Relaxed surfaces of Cu2ZnSiSe2S2 (P-4c2)

Miller indices refer to the conventional cell with roughly a = 7.6 Å, c = 10.8 Å. A slab's termination, or an adsorbate's site, needn't be the most stable one. Unless it was free, the lattice is the bulk crystal's, which may come from another functional.

A (100) slab with CO added as an adsorbate (1 C, 16 Cu, 1 O, 16 S, 16 Se, 8 Si and 8 Zn atoms), relaxed in r2SCAN with the first 34 atoms held:
66
Lattice="7.5983 0 0 0 10.7767 0 0 0 29.3367" pbc="T T F"
S 5.528 3.803 5.702
S 2.199 9.194 5.74
Cu 0.721 10.571 6.356
Cu 4.312 5.311 6.531
Se 0.115 6.705 7.289
Si 5.438 2.79 7.493
Si 1.901 8.176 7.504
S 3.857 1.334 7.552
Se 7.421 1.462 7.564
S 3.657 6.86 7.81
Zn 1.963 2.371 8.226
Zn 5.782 7.711 8.247
Cu 7.42 5.613 9.365
Cu 0.02 0.09 9.499
Cu 3.667 0.29 9.543
Se 5.63 4.024 9.459
Se 1.895 9.417 9.473
Cu 3.804 5.575 9.679
Se 1.833 4.158 9.816
Se 5.613 9.53 9.81
S 3.604 1.412 11.537
Zn 5.595 2.698 11.517
Se 7.438 6.729 11.502
Zn 1.913 8.084 11.519
Se 0.065 1.344 11.564
Si 1.891 2.747 11.635
S 3.903 6.799 11.607
Si 5.611 8.135 11.639
Cu 3.76 0.031 13.384
S 1.906 4.033 13.362
Cu 7.56 5.211 13.391
S 5.613 9.422 13.363
Cu 7.56 10.599 13.446
Cu 3.76 5.42 13.452
S 5.612 4.027 13.474
S 1.906 9.421 13.487
Si 5.612 2.735 15.196
Si 1.896 8.142 15.219
Se 7.441 1.328 15.333
S 3.908 1.39 15.257
Zn 1.917 2.674 15.288
Se 0.063 6.744 15.276
S 3.606 6.803 15.295
Zn 5.592 8.096 15.318
Se 5.623 4.148 17.008
Se 1.855 9.509 17.077
Cu 3.811 0.215 17.251
Se 1.883 4.046 17.289
Cu 0.023 5.518 17.349
Cu 3.675 5.672 17.285
Se 5.637 9.417 17.369
Cu 7.449 0.199 17.464
Zn 5.773 2.343 18.575
Zn 1.986 7.654 18.624
S 3.643 1.559 19.091
Si 1.853 2.862 19.271
S 3.926 6.683 19.28
Si 5.52 8.131 19.305
Se 7.459 6.76 19.368
Se 0.113 1.342 19.524
Cu 4.305 10.699 20.258
Cu 7.509 4.84 20.813
S 2.008 4.1 20.891
S 5.556 9.203 21.071
C 6.063 4.331 21.771
O 5.224 3.985 22.449

A (100) slab with CO added as an adsorbate (1 C, 16 Cu, 1 O, 16 S, 16 Se, 8 Si and 8 Zn atoms), relaxed in r2SCAN with the first 34 atoms held:
66
Lattice="7.5983 0 0 0 10.7767 0 0 0 29.3367" pbc="T T F"
S 5.528 3.803 5.702
S 2.199 9.194 5.74
Cu 0.721 10.571 6.356
Cu 4.312 5.311 6.531
Se 0.115 6.705 7.289
Si 5.438 2.79 7.493
Si 1.901 8.176 7.504
S 3.857 1.334 7.552
Se 7.421 1.462 7.564
S 3.657 6.86 7.81
Zn 1.963 2.371 8.226
Zn 5.782 7.711 8.247
Cu 7.42 5.613 9.365
Cu 0.02 0.09 9.499
Cu 3.667 0.29 9.543
Se 5.63 4.024 9.459
Se 1.895 9.417 9.473
Cu 3.804 5.575 9.679
Se 1.833 4.158 9.816
Se 5.613 9.53 9.81
S 3.604 1.412 11.537
Zn 5.595 2.698 11.517
Se 7.438 6.729 11.502
Zn 1.913 8.084 11.519
Se 0.065 1.344 11.564
Si 1.891 2.747 11.635
S 3.903 6.799 11.607
Si 5.611 8.135 11.639
Cu 3.76 0.031 13.384
S 1.906 4.033 13.362
Cu 7.56 5.211 13.391
S 5.613 9.422 13.363
Cu 7.56 10.599 13.446
Cu 3.76 5.42 13.452
S 5.611 4.026 13.475
S 1.905 9.423 13.484
Si 5.609 2.732 15.198
Si 1.9 8.145 15.215
Se 7.433 1.321 15.341
S 3.899 1.392 15.252
Zn 1.908 2.674 15.295
Se 0.072 6.738 15.285
S 3.62 6.819 15.273
Zn 5.608 8.105 15.326
Se 5.667 4.147 17.007
Se 1.836 9.499 17.078
Cu 3.798 0.182 17.22
Cu 3.696 5.574 17.18
Se 1.85 4.052 17.302
Cu 0.05 5.62 17.414
Se 5.645 9.419 17.387
Cu 7.454 0.227 17.499
Zn 5.848 2.344 18.587
Zn 1.68 7.616 18.595
S 3.698 1.558 19.032
S 3.785 6.752 19.104
Si 1.927 2.871 19.285
Si 5.517 8.111 19.308
Se 7.307 6.636 19.522
Se 0.178 1.359 19.564
Cu 4.272 10.702 20.245
Cu 3.799 5.346 20.861
S 2.016 4.026 20.97
S 5.404 9.138 21.098
C 5.056 5.443 22.164
O 5.81 5.478 23.008

A (100) slab (16 Cu, 16 S, 16 Se, 8 Si and 8 Zn atoms), relaxed in r2SCAN with the first 34 atoms held:
64
Lattice="7.5983 0 0 0 10.7767 0 0 0 29.3367" pbc="T T F"
S 5.528 3.803 5.702
S 2.199 9.194 5.74
Cu 0.721 10.571 6.356
Cu 4.312 5.311 6.531
Se 0.115 6.705 7.289
Si 5.438 2.79 7.493
Si 1.901 8.176 7.504
S 3.857 1.334 7.552
Se 7.421 1.462 7.564
S 3.657 6.86 7.81
Zn 1.963 2.371 8.226
Zn 5.782 7.711 8.247
Cu 7.42 5.613 9.365
Cu 0.02 0.09 9.499
Cu 3.667 0.29 9.543
Se 5.63 4.024 9.459
Se 1.895 9.417 9.473
Cu 3.804 5.575 9.679
Se 1.833 4.158 9.816
Se 5.613 9.53 9.81
S 3.604 1.412 11.537
Zn 5.595 2.698 11.517
Se 7.438 6.729 11.502
Zn 1.913 8.084 11.519
Se 0.065 1.344 11.564
Si 1.891 2.747 11.635
S 3.903 6.799 11.607
Si 5.611 8.135 11.639
Cu 3.76 0.031 13.384
S 1.906 4.033 13.362
Cu 7.56 5.211 13.391
S 5.613 9.422 13.363
Cu 7.56 10.599 13.446
Cu 3.76 5.42 13.452
S 5.613 4.034 13.474
S 1.906 9.421 13.475
S 3.903 1.411 15.229
Si 5.612 2.747 15.198
Si 1.892 8.135 15.201
Se 7.438 1.34 15.335
Zn 1.913 2.696 15.318
Se 0.065 6.734 15.272
S 3.604 6.799 15.3
Zn 5.593 8.085 15.319
Se 5.617 4.142 17.028
Se 1.836 9.543 17.023
Cu 3.807 0.188 17.158
Cu 0.023 5.482 17.336
Cu 3.672 5.68 17.294
Se 1.896 4.031 17.365
Se 5.631 9.411 17.378
Cu 7.423 0.219 17.469
Zn 5.783 2.324 18.591
Zn 1.965 7.751 18.608
S 3.658 1.473 19.026
Si 1.899 2.788 19.332
S 3.861 6.719 19.288
Se 7.423 6.848 19.274
Si 5.439 8.176 19.343
Se 0.114 1.314 19.545
Cu 4.312 10.699 20.304
Cu 0.711 5.179 20.487
S 2.194 3.804 21.097
S 5.525 9.189 21.135

A (100) slab (16 Cu, 16 S, 16 Se, 8 Si and 8 Zn atoms), relaxed in HSE06+D4 with the first 34 atoms held:
64
Lattice="7.5983 0 0 0 10.7767 0 0 0 29.3367" pbc="T T F"
S 5.528 3.803 5.702
S 2.199 9.194 5.74
Cu 0.721 10.571 6.356
Cu 4.312 5.311 6.531
Se 0.115 6.705 7.289
Si 5.438 2.79 7.493
Si 1.901 8.176 7.504
S 3.857 1.334 7.552
Se 7.421 1.462 7.564
S 3.657 6.86 7.81
Zn 1.963 2.371 8.226
Zn 5.782 7.711 8.247
Cu 7.42 5.613 9.365
Cu 0.02 0.09 9.499
Cu 3.667 0.29 9.543
Se 5.63 4.024 9.459
Se 1.895 9.417 9.473
Cu 3.804 5.575 9.679
Se 1.833 4.158 9.816
Se 5.613 9.53 9.81
S 3.604 1.412 11.537
Zn 5.595 2.698 11.517
Se 7.438 6.729 11.502
Zn 1.913 8.084 11.519
Se 0.065 1.344 11.564
Si 1.891 2.747 11.635
S 3.903 6.799 11.607
Si 5.611 8.135 11.639
Cu 3.76 0.031 13.384
S 1.906 4.033 13.362
Cu 7.56 5.211 13.391
S 5.613 9.422 13.363
Cu 7.56 10.599 13.446
Cu 3.76 5.42 13.452
S 5.613 4.024 13.464
S 1.909 9.412 13.466
S 3.909 1.44 15.2
Si 5.614 2.744 15.17
Se 0.071 6.763 15.232
Si 1.892 8.135 15.174
Se 7.429 1.359 15.316
Zn 1.907 2.697 15.295
S 3.593 6.824 15.284
Zn 5.59 8.089 15.298
Se 5.608 4.139 16.973
Se 1.839 9.537 16.974
Cu 3.806 0.158 17.087
Cu 0.008 5.462 17.247
Se 1.897 4.031 17.323
Cu 3.679 5.668 17.273
Se 5.644 9.409 17.339
Cu 7.456 0.201 17.436
Zn 5.783 2.375 18.587
Zn 1.984 7.784 18.598
S 3.658 1.48 18.953
Se 7.427 6.846 19.19
Si 1.923 2.789 19.259
S 3.886 6.745 19.26
Si 5.481 8.174 19.276
Se 0.13 1.348 19.502
Cu 4.316 10.732 20.289
Cu 0.711 5.218 20.487
S 2.247 3.827 20.998
S 5.602 9.214 21.042

A (100) slab with CO added as an adsorbate (1 C, 16 Cu, 1 O, 16 S, 16 Se, 8 Si and 8 Zn atoms), relaxed in HSE06+D4 with the first 34 atoms held:
66
Lattice="7.5983 0 0 0 10.7767 0 0 0 29.3367" pbc="T T F"
S 5.528 3.803 5.702
S 2.199 9.194 5.74
Cu 0.721 10.571 6.356
Cu 4.312 5.311 6.531
Se 0.115 6.705 7.289
Si 5.438 2.79 7.493
Si 1.901 8.176 7.504
S 3.857 1.334 7.552
Se 7.421 1.462 7.564
S 3.657 6.86 7.81
Zn 1.963 2.371 8.226
Zn 5.782 7.711 8.247
Cu 7.42 5.613 9.365
Cu 0.02 0.09 9.499
Cu 3.667 0.29 9.543
Se 5.63 4.024 9.459
Se 1.895 9.417 9.473
Cu 3.804 5.575 9.679
Se 1.833 4.158 9.816
Se 5.613 9.53 9.81
S 3.604 1.412 11.537
Zn 5.595 2.698 11.517
Se 7.438 6.729 11.502
Zn 1.913 8.084 11.519
Se 0.065 1.344 11.564
Si 1.891 2.747 11.635
S 3.903 6.799 11.607
Si 5.611 8.135 11.639
Cu 3.76 0.031 13.384
S 1.906 4.033 13.362
Cu 7.56 5.211 13.391
S 5.613 9.422 13.363
Cu 7.56 10.599 13.446
Cu 3.76 5.42 13.452
S 5.611 4.018 13.463
S 1.908 9.41 13.48
S 3.915 1.419 15.224
Si 5.615 2.734 15.167
Se 0.067 6.769 15.243
Si 1.893 8.138 15.194
Se 7.429 1.347 15.315
Zn 1.911 2.671 15.264
S 3.596 6.826 15.281
Zn 5.588 8.099 15.3
Se 5.618 4.144 16.956
Se 1.855 9.499 17.03
Cu 3.795 0.198 17.176
Se 1.877 4.044 17.245
Cu 0.008 5.506 17.285
Cu 3.683 5.652 17.259
Se 5.636 9.419 17.333
Cu 7.476 0.175 17.43
Zn 5.77 2.372 18.55
Zn 1.999 7.691 18.625
S 3.633 1.571 19.02
Si 1.858 2.866 19.204
Si 5.54 8.137 19.242
S 3.942 6.704 19.251
Se 7.456 6.78 19.297
Se 0.12 1.364 19.483
Cu 4.295 10.736 20.252
Cu 7.503 4.843 20.717
S 2.026 4.122 20.801
S 5.601 9.225 20.991
C 6.014 4.256 21.624
O 5.167 3.866 22.252
